Relaxed structures from a DFT study of interstitial H near the interface of amorphous HfO2 on amorphous InGaZn4O7

They can include metastable forms and reference structures, such as a clean host or a free molecule. Learned potentials proposed many of the starting structures, and made any amorphous part.

A periodic cell (Ga11HHf40In11O157Zn44, charge +1), relaxed in HSE06:
264
Lattice="11 0 0 0 11 0 0 0 26.5684" pbc="T T T"
O 4.445 8.559 0.109
O 10.932 7.158 0.587
O 2.915 6.514 0.691
In 1.247 2.585 0.889
O 6.784 8.956 0.93
O 9.69 9.514 0.89
Zn 0.106 10.814 1.016
Zn 7.338 7.08 1.106
O 1.908 10.024 1.122
O 6.137 5.542 1.304
Zn 5.853 1.785 1.388
Zn 2.882 8.409 1.407
O 1.248 4.546 1.474
O 5.141 10.962 1.478
In 7.965 10.514 1.602
O 10.753 1.556 2.039
Zn 4.405 6.038 1.995
Zn 3.285 0.128 2.064
Zn 10.118 7.931 2.212
O 7.731 1.433 2.31
O 2.512 1.883 2.437
O 5.305 3.241 2.513
Zn 5.516 9.156 2.503
O 8.832 4.115 2.698
Zn 6.843 4.357 2.712
Ga 9.209 2.354 2.816
O 8.389 7.242 2.798
O 4.191 7.838 2.867
Zn 1.447 5.218 3.23
O 3.427 5.442 3.624
O 7.008 9.961 3.582
Zn 0.925 1.861 3.742
In 3.674 3.209 3.703
O 0.068 6.517 3.68
O 10.235 9.186 3.921
O 3.905 10.628 3.947
In 8.991 5.702 4.136
Zn 5.716 0.242 4.374
O 1.682 3.551 4.422
O 9.912 1.886 4.525
Zn 8.171 8.684 4.455
O 7.03 4.887 4.617
Ga 3.585 7.075 4.604
O 2.149 8.376 4.573
Ga 0.365 7.96 4.789
Zn 10.107 10.946 4.752
O 4.968 2.103 5.016
O 1.233 0.323 5.1
Ga 2.706 10.058 5.155
Zn 6.315 3.385 5.518
O 8.239 7.193 5.679
O 5.019 7.417 5.692
Zn 1.009 4.698 5.919
O 10.004 4.968 5.866
Zn 9.531 3.076 6.128
Zn 6.481 6.162 6.09
O 8.854 10.413 6.119
O 2.341 6.104 6.279
O 5.97 10.878 6.362
O 0.044 7.944 6.586
Ga 1.157 1.361 6.662
O 7.731 2.435 6.739
Zn 4.64 1.339 6.762
Zn 5.33 9.005 6.762
Ga 7.644 0.522 6.94
O 0.438 3.008 6.929
O 5.333 4.54 6.908
O 3.279 9.54 6.863
In 9.431 6.575 7.333
O 2.825 1.15 7.403
Zn 10.15 9.58 7.376
Zn 3.673 5.317 7.501
Zn 1.947 7.656 7.573
O 0.081 0.309 7.717
O 7.614 5.536 8.004
In 6.554 3.681 8.441
O 6.319 8.358 8.359
O 5.218 2.043 8.498
Ga 2.653 10.473 8.467
O 7.671 0.273 8.747
Zn 0.626 3.903 8.731
O 10.664 5.591 8.737
O 9.366 8.399 8.754
O 1.446 9.104 8.836
O 2.592 4.164 8.913
O 3.468 6.907 8.862
Zn 3.303 2.37 9.22
Ga 0.239 0.93 9.452
Zn 4.618 8.362 9.472
Zn 5.728 0.552 9.607
In 6.734 6.474 9.624
O 4.18 10.261 9.595
O 2.04 0.783 9.83
O 10.688 2.6 9.826
In 7.682 9.359 9.805
O 5.343 4.916 10.043
In 10.914 8.946 10.281
Zn 8.243 1.368 10.435
O 7.355 3.137 10.41
O 10.108 10.879 10.384
In 3.297 5.524 10.463
Ga 10.268 5.936 10.472
O 8.422 6.128 10.89
O 6.058 8.007 10.859
O 4.066 2.101 11.046
O 6.891 0 11.088
O 0.506 7.147 11.076
Zn 5.561 3.363 11.372
O 8.918 8.88 11.489
In 3.331 10.997 11.534
Zn 8.423 4.276 11.64
O 10.423 4.57 11.72
Zn 10.768 2.64 11.783
O 1.598 9.836 11.947
O 2.309 4.62 12.098
O 3.7 6.945 12.051
Zn 2.045 7.983 12.165
Zn 9.422 10.629 12.237
O 9.08 1.611 12.291
Zn 2.752 2.685 12.416
Zn 8.298 7.399 12.55
Ga 5.16 7.963 12.567
O 4.706 9.751 12.593
Zn 6.367 10.797 12.938
O 1.023 1.859 12.994
Zn 0.564 5.462 13.075
O 5.147 4.022 13.18
O 6.532 7.039 13.422
O 3.731 0.959 13.463
O 8.189 4.113 13.572
Zn 3.485 5.113 13.647
Zn 1.049 10.885 13.699
O 6.547 1.625 13.789
O 1.395 7.138 13.779
Ga 8.272 2.283 13.859
O 9.547 6.677 13.891
O 10.204 9.991 13.877
Zn 6.495 5.095 13.981
Zn 10.747 8.139 14.321
O 7.16 9.601 14.284
O 2.965 3.214 14.424
Zn 4.074 10.276 14.609
Hf 4.816 2.242 14.687
O 10.943 4.288 14.653
O 4.509 8.213 14.734
O 2.186 9.749 14.913
Hf 1.145 2.711 15.002
O 9.301 1.541 15.185
Hf 9.288 5.273 15.353
Hf 2.573 7.73 15.422
Hf 8.735 10.349 15.363
O 3.106 5.773 15.462
Hf 6.504 7.854 15.514
O 0.97 0.88 15.618
O 7.274 5.906 15.617
O 4.777 0.698 16.028
O 5.125 3.782 16.049
O 8.466 8.363 16.103
O 0.637 7.977 16.156
O 8.216 3.781 16.262
O 7.536 0.478 16.548
O 10.231 10.025 16.621
O 1.851 3.319 16.833
Hf 1.297 10.284 16.863
O 5.397 6.559 17.026
O 5.874 9.102 17.003
Hf 3.409 4.633 17.129
O 9.826 6.042 17.145
Hf 8.749 2.07 17.226
O 2.895 8.751 17.21
Hf 6.61 4.716 17.379
Hf 10.067 8.06 17.434
Hf 5.857 0.064 17.664
O 1.951 0.684 18.092
O 10.276 3.511 18.072
Hf 4.486 7.923 18.181
O 10.166 1.04 18.313
O 7.261 2.853 18.338
O 3.002 6.211 18.349
Hf 0.931 2.294 18.528
O 4.905 4.241 18.508
O 0.295 9.4 18.643
O 7.697 5.82 18.778
O 8.748 8.649 18.922
O 7.519 0.271 19.002
O 4.758 9.858 18.978
O 5.097 1.462 19.223
O 2.346 3.769 19.246
Hf 9.578 5.083 19.194
O 0.361 6.862 19.381
Hf 9.384 10.588 19.565
O 5.632 7.395 19.842
Hf 4.213 3.196 20.09
Hf 1.89 5.66 20.093
Hf 7.23 1.957 20.302
Hf 7.679 7.621 20.267
Hf 1.071 8.733 20.342
O 8.668 3.618 20.383
O 0.672 1.972 20.545
O 2.42 10.269 20.588
Hf 4.379 10.93 20.573
O 10.974 4.654 20.736
O 2.763 7.559 20.684
O 9.007 1.099 20.842
O 9.037 6.383 20.931
O 5.926 3.373 21.114
O 10.912 10.314 21.066
O 3.372 1.62 21.242
O 3.632 5.005 21.16
O 8.389 9.489 21.301
O 6.198 0.468 21.41
Hf 10.031 2.708 21.561
Hf 4.723 7.357 21.671
Hf 1.614 0.665 21.86
O 4.743 9.402 21.925
O 6.752 7.933 22.138
O 10.988 7.982 22.077
O 1.433 5.921 22.35
Hf 10.282 5.863 22.451
O 7.908 2.504 22.675
O 5.768 5.851 22.653
Hf 6.675 9.99 22.672
O 10.87 1.156 22.938
Hf 9.921 9.837 22.853
Hf 6.607 4.045 22.957
O 1.857 3.314 23.086
Hf 3.086 4.744 23.122
O 1.689 9.75 23.078
O 10.362 3.91 23.196
O 8.334 5.467 23.428
O 3.557 7.114 23.385
Hf 1.574 7.744 23.43
O 4.688 3.461 23.619
O 8.329 10.858 23.566
O 8.891 8.239 23.787
O 2.328 1.016 23.876
Hf 7.156 7.047 24.092
O 5.798 0.589 24.169
Hf 0.583 2.433 24.45
O 0.052 6.714 24.526
O 6.136 8.874 24.473
Hf 7.81 1.487 24.65
Hf 4.203 1.765 24.726
O 10.817 9.672 24.773
Zn 9.202 4.111 24.883
O 7.241 3.566 24.957
O 2.637 5.415 25.033
O 9.588 2.098 25.107
Hf 1.878 10.405 25.133
O 5.646 6.101 25.246
O 2.187 8.329 25.27
Hf 3.932 7.084 25.499
O 2.517 2.86 25.732
H 2.76 3.803 25.667
Hf 9.864 8.108 25.658
O 3.765 10.957 25.674
O 0.1 4.061 25.765
O 8.213 6.994 25.915
O 0.841 0.954 26.065
Hf 5.628 10.11 26.057
Zn 5.951 4.372 26.245
O 7.321 0.349 26.295
O 5.167 2.551 26.271
Hf 1.086 5.723 26.409

A periodic cell (Ga11HHf40In11O157Zn44, charge -1), relaxed in HSE06:
264
Lattice="11 0 0 0 11 0 0 0 26.5684" pbc="T T T"
O 4.384 8.615 0.091
O 10.925 7.078 0.513
O 2.912 6.513 0.617
O 6.795 8.908 0.826
In 1.515 2.476 0.866
O 9.763 9.453 0.857
Zn 7.344 7.037 1.071
Zn 0.2 10.761 1.079
O 6.104 5.496 1.317
O 1.288 4.457 1.403
Zn 2.852 8.423 1.396
Zn 5.93 1.776 1.48
In 8.016 10.446 1.495
O 5.2 10.945 1.499
O 1.908 10.029 1.607
Zn 4.371 6.097 1.924
O 10.913 1.566 2.019
O 7.909 1.402 2.09
Zn 10.151 7.851 2.169
Zn 3.403 0.109 2.268
Zn 5.59 9.089 2.418
O 2.68 1.917 2.505
Ga 9.324 2.323 2.74
O 8.898 4.084 2.675
Zn 6.928 4.399 2.669
O 8.419 7.132 2.754
O 4.204 7.866 2.828
O 5.526 3.058 2.888
Zn 1.402 5.203 3.132
O 3.402 5.481 3.542
O 7.125 9.804 3.477
O 0.103 6.555 3.624
Zn 0.993 1.845 3.733
In 3.667 3.332 3.808
O 10.238 9.169 3.903
In 9.043 5.633 4.148
O 4.091 10.797 4.16
O 1.603 3.611 4.338
Zn 6.016 0.108 4.414
Zn 8.253 8.578 4.431
H 7.053 1.428 4.545
O 9.966 1.854 4.486
Ga 3.588 7.08 4.577
O 2.207 8.425 4.557
O 7.095 4.744 4.66
Ga 0.424 7.994 4.744
Zn 10.108 10.93 4.739
Zn 6.434 2.928 4.87
O 1.301 0.315 5.099
Ga 2.797 10.081 5.202
O 5.092 7.449 5.539
O 4.618 2.903 5.574
O 8.261 7.094 5.675
O 10.105 4.941 5.84
Zn 1.106 4.7 5.899
Zn 6.46 6.096 5.959
Zn 9.633 3.042 6.128
O 8.88 10.341 6.111
O 2.453 6.102 6.243
O 5.976 10.871 6.436
O 0.093 7.923 6.542
Ga 1.217 1.343 6.667
Zn 4.681 1.391 6.706
Zn 5.348 8.966 6.721
O 7.935 2.349 6.859
O 0.552 3.013 6.917
O 3.303 9.448 6.894
Ga 7.704 0.47 6.955
In 9.524 6.519 7.324
O 2.878 1.065 7.401
Zn 10.217 9.559 7.386
O 5.622 5.173 7.514
Zn 3.73 5.354 7.558
Zn 1.938 7.64 7.588
O 0.059 0.348 7.691
In 6.823 3.553 8.258
O 8.09 5.279 8.259
O 6.342 8.255 8.272
O 5.3 2.073 8.483
Ga 2.682 10.443 8.471
Zn 0.708 3.926 8.725
O 10.911 5.696 8.731
O 9.405 8.375 8.743
O 7.681 0.166 8.76
O 1.389 9.143 8.8
O 2.677 4.156 8.902
O 3.377 6.953 8.923
Zn 3.385 2.364 9.195
Ga 0.27 0.935 9.438
In 6.645 6.302 9.372
Zn 4.639 8.335 9.401
Zn 5.758 0.524 9.547
O 4.211 10.235 9.584
O 2.07 0.768 9.818
O 10.771 2.622 9.8
In 7.666 9.248 9.786
O 5.304 5.007 10.342
In 10.907 8.956 10.296
Zn 8.207 1.314 10.443
O 7.35 3.094 10.376
Ga 10.241 5.954 10.41
O 10.136 10.905 10.393
In 3.286 5.531 10.498
O 6.08 7.928 10.738
O 8.402 6.168 10.84
O 4.053 2.084 11.056
O 0.447 7.164 11.138
O 6.861 10.959 11.086
Zn 5.557 3.353 11.347
O 8.905 8.897 11.483
In 3.347 10.985 11.52
Zn 8.374 4.311 11.55
O 10.381 4.581 11.669
Zn 10.737 2.659 11.75
O 1.598 9.84 11.939
O 2.254 4.622 12.104
O 3.666 6.937 12.119
Zn 2.025 7.989 12.188
Zn 9.398 10.637 12.226
O 9.063 1.611 12.278
Zn 2.718 2.688 12.383
Ga 5.192 7.929 12.398
Zn 8.283 7.358 12.476
O 4.696 9.691 12.564
Zn 6.326 10.791 12.93
O 0.993 1.857 12.965
Zn 0.508 5.489 13.028
O 5.115 3.986 13.215
O 6.497 7.077 13.392
O 3.733 0.911 13.463
O 8.153 4.132 13.511
Zn 3.46 5.114 13.632
Zn 1.031 10.885 13.674
O 6.525 1.621 13.784
Ga 8.239 2.305 13.823
O 1.352 7.145 13.794
Zn 6.463 5.124 13.911
O 9.508 6.688 13.869
O 10.174 10.002 13.875
Zn 10.704 8.147 14.314
O 7.11 9.627 14.305
O 2.923 3.185 14.396
O 10.89 4.292 14.62
Zn 4.051 10.256 14.618
Hf 4.786 2.247 14.668
O 4.464 8.257 14.849
O 2.14 9.751 14.908
Hf 1.092 2.711 14.965
O 9.262 1.566 15.164
Hf 9.236 5.283 15.315
O 3.066 5.769 15.447
Hf 2.537 7.732 15.428
Hf 8.704 10.362 15.356
Hf 6.462 7.879 15.494
O 0.924 0.885 15.597
O 7.218 5.92 15.573
O 4.752 0.706 16.031
O 5.061 3.77 16.062
O 8.443 8.371 16.082
O 8.15 3.796 16.221
O 0.597 7.995 16.158
O 7.516 0.489 16.554
O 10.188 10.038 16.628
O 1.792 3.327 16.797
Hf 1.252 10.287 16.849
O 5.362 6.565 17.02
O 5.879 9.106 17.033
Hf 3.355 4.632 17.115
O 9.774 6.047 17.109
Hf 8.702 2.102 17.201
O 2.84 8.773 17.221
Hf 6.553 4.738 17.348
Hf 10.031 8.059 17.431
Hf 5.825 0.077 17.658
O 10.223 3.531 18.033
O 1.896 0.703 18.069
Hf 4.449 7.944 18.161
O 10.107 1.062 18.297
O 7.217 2.87 18.32
O 2.947 6.224 18.316
Hf 0.876 2.311 18.494
O 4.859 4.277 18.503
O 0.258 9.406 18.639
O 7.653 5.833 18.748
O 8.701 8.663 18.903
O 7.459 0.28 19.015
O 4.697 9.888 18.958
O 5.068 1.489 19.211
O 2.296 3.792 19.2
Hf 9.529 5.099 19.169
O 0.284 6.86 19.334
Hf 9.33 10.604 19.543
O 5.585 7.412 19.814
Hf 4.16 3.224 20.069
Hf 1.826 5.678 20.061
Hf 7.622 7.641 20.245
Hf 7.178 1.976 20.302
Hf 1.032 8.764 20.345
O 8.628 3.621 20.357
O 0.604 1.991 20.504
Hf 4.328 10.964 20.55
O 2.715 7.564 20.627
O 2.367 10.305 20.553
O 10.921 4.665 20.705
O 8.953 1.106 20.839
O 8.966 6.388 20.912
O 10.843 10.332 21.036
O 5.865 3.401 21.103
O 3.302 1.661 21.165
O 3.543 4.989 21.179
O 8.313 9.492 21.271
O 6.132 0.502 21.426
Hf 9.984 2.72 21.548
Hf 4.656 7.36 21.651
Hf 1.559 0.712 21.822
O 4.702 9.419 21.863
O 10.926 7.984 22.044
O 6.688 7.931 22.12
O 1.373 5.933 22.3
Hf 10.207 5.873 22.431
O 7.824 2.523 22.649
O 5.686 5.863 22.661
Hf 6.601 9.985 22.652
Hf 9.858 9.848 22.821
O 10.828 1.145 22.938
O 1.701 3.256 22.97
Hf 6.508 4.049 22.957
O 1.611 9.73 22.979
Hf 2.93 4.671 23.122
O 10.263 3.934 23.163
O 3.53 7.288 23.344
O 8.229 5.466 23.406
Hf 1.505 7.716 23.432
O 8.254 10.873 23.515
O 4.588 3.476 23.649
O 2.372 0.997 23.762
O 8.792 8.262 23.775
Hf 7.082 7.056 24.079
O 5.692 0.631 24.252
O 10.94 6.717 24.442
O 6.033 8.885 24.448
Hf 0.508 2.464 24.49
Hf 7.735 1.479 24.616
O 10.764 9.642 24.698
O 2.45 5.666 24.838
Hf 4.047 1.878 24.881
Zn 9.095 4.129 24.858
O 7.133 3.545 24.95
Hf 1.822 10.44 24.956
O 9.514 2.095 25.081
O 5.573 6.124 25.266
O 2.122 8.423 25.254
Hf 3.876 7.168 25.44
O 2.363 2.897 25.597
Hf 9.833 8.075 25.617
O 10.941 4.116 25.683
O 3.638 0.015 25.75
O 8.19 6.935 25.876
O 0.802 0.858 26.033
Hf 5.551 10.176 26.021
O 7.306 0.297 26.233
Zn 5.858 4.383 26.223
Hf 1.066 5.619 26.356
O 5.06 2.6 26.464

A periodic cell (Ga11HHf40In11O157Zn44, net moment 1 μB), relaxed in HSE06:
264
Lattice="11 0 0 0 11 0 0 0 26.5684" pbc="T T T"
O 4.375 8.607 0.116
O 10.928 7.095 0.53
O 2.914 6.494 0.635
In 1.488 2.496 0.842
O 6.782 8.943 0.853
O 9.715 9.477 0.861
Zn 6.072 1.678 1.143
Zn 7.33 7.064 1.079
Zn 0.156 10.775 1.052
O 6.112 5.49 1.312
O 1.291 4.461 1.434
Zn 2.835 8.386 1.435
O 1.874 10 1.493
O 5.165 10.946 1.49
In 7.994 10.456 1.575
Zn 4.383 6.074 1.936
O 10.896 1.571 2.018
Zn 3.347 0.092 2.167
Zn 10.152 7.88 2.172
O 7.848 1.39 2.296
Zn 5.528 9.108 2.436
O 2.673 1.912 2.474
O 5.583 3.011 2.634
O 8.931 4.102 2.676
Zn 6.991 4.446 2.66
Ga 9.327 2.337 2.77
O 8.411 7.181 2.75
O 4.202 7.807 2.868
Zn 1.451 5.157 3.18
H 5.921 2.438 3.337
O 7.048 9.884 3.533
O 3.49 5.371 3.571
O 0.113 6.501 3.64
Zn 0.994 1.832 3.721
In 3.705 3.233 3.785
O 10.243 9.148 3.899
O 3.971 10.615 4.029
In 9.061 5.684 4.139
Zn 5.794 0.086 4.425
O 1.687 3.547 4.418
Zn 8.227 8.649 4.435
O 9.97 1.864 4.503
O 7.075 4.865 4.583
Ga 3.603 7.013 4.626
O 2.186 8.346 4.563
Zn 10.143 10.924 4.728
Ga 0.402 7.946 4.761
O 5.072 2.121 4.992
O 1.267 0.293 5.086
Ga 2.727 10.018 5.172
Zn 6.429 3.393 5.598
O 8.29 7.165 5.66
O 5.069 7.396 5.666
Zn 1.056 4.698 5.914
O 10.058 4.956 5.868
Zn 9.602 3.049 6.115
Zn 6.531 6.153 6.078
O 8.891 10.382 6.101
O 2.432 6.096 6.211
O 6.014 10.853 6.387
Ga 1.196 1.343 6.644
O 0.099 7.921 6.567
Zn 4.693 1.336 6.74
O 7.804 2.414 6.75
Zn 5.349 8.967 6.769
Ga 7.706 0.504 6.942
O 0.497 2.998 6.926
O 5.377 4.534 6.909
O 3.29 9.471 6.882
In 9.471 6.566 7.335
O 2.874 1.107 7.364
Zn 10.205 9.561 7.361
Zn 3.712 5.309 7.503
Zn 2.01 7.685 7.538
O 0.095 0.313 7.7
O 7.649 5.533 7.995
O 6.344 8.345 8.362
O 5.242 2.036 8.49
In 6.587 3.678 8.469
Ga 2.678 10.466 8.466
O 7.704 0.264 8.75
Zn 0.652 3.893 8.726
O 10.697 5.582 8.742
O 9.4 8.396 8.745
O 3.482 6.906 8.848
O 1.454 9.113 8.83
O 2.622 4.16 8.896
Zn 3.334 2.367 9.206
Ga 0.253 0.93 9.437
Zn 4.636 8.357 9.472
Zn 5.753 0.537 9.593
In 6.75 6.472 9.613
O 4.198 10.256 9.598
O 2.06 0.794 9.806
O 10.696 2.599 9.818
In 7.708 9.351 9.798
O 5.357 4.915 10.049
In 10.934 8.947 10.279
Zn 8.261 1.365 10.434
O 7.367 3.132 10.435
O 10.132 10.885 10.391
In 3.305 5.523 10.455
Ga 10.284 5.933 10.47
O 8.436 6.133 10.887
O 6.064 8.003 10.861
O 4.069 2.105 11.048
O 0.518 7.145 11.079
O 6.907 10.995 11.088
Zn 5.566 3.36 11.379
In 3.342 0.002 11.527
O 8.933 8.879 11.487
Zn 8.428 4.286 11.645
O 10.425 4.569 11.723
Zn 10.762 2.636 11.771
O 1.61 9.838 11.94
O 2.3 4.622 12.088
O 3.705 6.934 12.066
Zn 2.052 7.981 12.162
Zn 9.424 10.629 12.237
O 9.082 1.608 12.3
Zn 2.741 2.69 12.401
Zn 8.298 7.4 12.543
Ga 5.164 7.965 12.56
O 4.711 9.753 12.595
Zn 6.372 10.798 12.935
O 1.017 1.853 12.982
Zn 0.564 5.464 13.075
O 5.142 4.025 13.185
O 6.534 7.049 13.424
O 3.72 0.958 13.462
O 8.181 4.117 13.574
Zn 3.481 5.123 13.63
Zn 1.047 10.88 13.687
O 6.536 1.629 13.788
O 1.385 7.145 13.775
Ga 8.262 2.284 13.857
O 9.536 6.678 13.893
O 10.198 9.991 13.883
Zn 6.488 5.106 13.974
Zn 10.736 8.138 14.326
O 7.156 9.607 14.291
O 2.949 3.216 14.411
O 10.927 4.287 14.648
Zn 4.067 10.276 14.603
Hf 4.801 2.248 14.679
O 4.502 8.22 14.738
O 2.174 9.749 14.905
Hf 1.128 2.706 14.982
O 9.285 1.545 15.19
Hf 9.269 5.271 15.347
O 3.089 5.774 15.446
Hf 2.565 7.732 15.416
Hf 8.732 10.345 15.374
Hf 6.498 7.862 15.52
O 0.955 0.879 15.61
O 7.256 5.912 15.617
O 4.763 0.705 16.024
O 5.094 3.783 16.047
O 8.459 8.364 16.112
O 8.181 3.784 16.248
O 0.629 7.963 16.156
O 7.527 0.471 16.559
O 10.231 10.014 16.626
O 1.82 3.323 16.813
Hf 1.289 10.284 16.86
O 5.37 6.569 17.017
O 5.863 9.107 17.012
Hf 3.376 4.638 17.116
O 9.802 6.037 17.138
Hf 8.717 2.083 17.222
O 2.881 8.767 17.196
Hf 6.578 4.724 17.371
Hf 10.076 8.048 17.454
Hf 5.833 0.072 17.663
O 1.927 0.697 18.082
O 10.235 3.514 18.059
Hf 4.46 7.93 18.177
O 10.129 1.04 18.301
O 7.227 2.861 18.333
O 2.963 6.221 18.325
Hf 0.895 2.303 18.503
O 4.868 4.263 18.501
O 0.306 9.393 18.64
O 7.663 5.826 18.758
O 8.735 8.659 18.921
O 7.471 0.277 19.017
O 4.717 9.877 18.966
O 5.074 1.481 19.214
O 2.303 3.788 19.217
Hf 9.539 5.095 19.184
O 0.293 6.855 19.343
Hf 9.34 10.603 19.56
O 5.604 7.409 19.828
Hf 4.165 3.217 20.078
Hf 1.836 5.67 20.073
Hf 7.185 1.972 20.31
Hf 7.637 7.65 20.264
O 8.63 3.621 20.379
Hf 1.043 8.754 20.36
O 0.615 1.982 20.508
O 2.728 7.557 20.635
O 2.378 10.293 20.571
Hf 4.337 10.957 20.556
O 10.927 4.659 20.719
O 8.961 1.11 20.847
O 8.971 6.386 20.924
O 10.852 10.324 21.044
O 5.876 3.401 21.102
O 3.312 1.652 21.176
O 3.55 4.981 21.191
O 8.323 9.501 21.289
O 6.14 0.5 21.433
Hf 10.004 2.721 21.55
Hf 4.665 7.364 21.664
Hf 1.562 0.702 21.83
O 4.705 9.421 21.883
O 6.696 7.944 22.134
O 10.93 7.973 22.057
O 1.377 5.925 22.308
Hf 10.205 5.872 22.448
O 7.816 2.506 22.67
O 5.706 5.87 22.663
Hf 6.602 9.994 22.672
Hf 9.873 9.84 22.837
O 10.823 1.14 22.939
O 1.703 3.239 22.956
Hf 6.51 4.053 22.954
O 1.589 9.72 23
Hf 2.922 4.664 23.131
O 10.269 3.924 23.179
O 8.242 5.463 23.42
O 3.536 7.278 23.354
Hf 1.51 7.703 23.445
O 4.592 3.472 23.625
O 8.262 10.848 23.57
O 2.358 0.978 23.769
O 8.81 8.246 23.777
Hf 7.089 7.056 24.081
O 5.707 0.611 24.257
Hf 0.505 2.463 24.484
O 10.942 6.71 24.461
O 6.049 8.885 24.471
Hf 7.74 1.499 24.598
O 10.757 9.648 24.731
Hf 4.03 1.869 24.837
Zn 9.102 4.135 24.877
O 2.442 5.664 24.85
O 7.136 3.555 24.954
Hf 1.813 10.427 24.986
O 9.51 2.095 25.096
O 5.571 6.135 25.263
O 2.124 8.411 25.263
Hf 3.868 7.161 25.455
O 2.359 2.897 25.572
Hf 9.829 8.074 25.629
O 3.644 0.01 25.743
O 10.948 4.107 25.711
O 8.178 6.949 25.89
O 0.794 0.873 26.033
Hf 5.536 10.159 26.032
Zn 5.849 4.408 26.202
O 7.228 0.448 26.349
O 5.014 2.649 26.401
Hf 1.063 5.625 26.378
